Relaxed crystal structures

Rb2AuBrF8 (Immm), relaxed in r2SCAN+rVV10:
{"group": "Immm", "cell": {"a": 5.09, "b": 6.471, "c": 11.989}, "sites": [["Rb", "4i", 0, 0, 0.2169], ["Au", "2b", 0, 0.5, 0.5], ["Br", "2d", 0.5, 0, 0.5], ["F", "4g", 0, 0.2048, 0], ["F", "4j", 0.5, 0, 0.3399], ["F", "8l", 0, 0.2948, 0.3827]]}

RbBrF4 (I4/mcm), relaxed in r2SCAN+rVV10:
{"group": "I4/mcm", "cell": {"a": 6.296, "c": 11.45}, "sites": [["Rb", "4a", 0, 0, 0.25], ["Br", "4d", 0, 0.5, 0], ["F", "16l", 0.152, 0.652, 0.1181]]}

RbBr2F (P4/mmm), relaxed in r2SCAN+rVV10:
{"group": "P4/mmm", "cell": {"a": 3.971, "c": 7.301}, "sites": [["Rb", "1c", 0.5, 0.5, 0], ["F", "1a", 0, 0, 0], ["Br", "2g", 0, 0, 0.3385]]}

RbBr3 (R-3m), relaxed in r2SCAN:
{"group": "R-3m", "cell": {"a": 6.315, "c": 12.24}, "sites": [["Rb", "3a", 0, 0, 0], ["Br", "3b", 0, 0, 0.5], ["Br", "6c", 0, 0, 0.2908]]}

RbBr3 (P21/c), relaxed in r2SCAN+rVV10:
{"group": "P2_1/c", "cell": {"a": 4.954, "b": 7.809, "c": 7.51, "beta": 105.78}, "sites": [["Rb", "2c", 0, 0, 0.5], ["Br", "2a", 0, 0, 0], ["Br", "4e", 0.3907, 0.1705, 0.2253]]}

RbBr3 (P21), relaxed in r2SCAN+rVV10:
{"group": "P2_1", "cell": {"a": 4.712, "b": 8.116, "c": 7.659, "beta": 106.04}, "sites": [["Rb", "2a", 0.0832, 0, 0.2315], ["Br", "2a", 0.083, 0.9466, 0.7651], ["Br", "2a", 0.2894, 0.6301, 0.4581], ["Br", "2a", 0.4631, 0.7648, 0.9881]]}

RbBr2F (Cmcm), relaxed in r2SCAN+rVV10:
{"group": "Cmcm", "cell": {"a": 5.562, "b": 5.713, "c": 14.368}, "sites": [["Rb", "4c", 0, 0.1064, 0.25], ["Br", "8f", 0, 0.4506, 0.5797], ["F", "4c", 0, 0.6248, 0.25]]}

RbBr3 (P21), relaxed in r2SCAN:
{"group": "P2_1", "cell": {"a": 4.84, "b": 8.334, "c": 7.802, "beta": 107.62}, "sites": [["Rb", "2a", 0.0891, 0, 0.2312], ["Br", "2a", 0.0893, 0.9452, 0.7664], ["Br", "2a", 0.2693, 0.6279, 0.4596], ["Br", "2a", 0.4581, 0.7652, 0.9911]]}

RbBr3 (Cmc21), relaxed in r2SCAN+rVV10:
{"group": "Cmc2_1", "cell": {"a": 6.122, "b": 9.292, "c": 10.103}, "sites": [["Rb", "4a", 0, 0.2283, 0.824], ["Br", "4a", 0, 0.13, 0.2901], ["Br", "4a", 0, 0.4038, 0.5085], ["Br", "4a", 0, 0.6282, 0.6408]]}
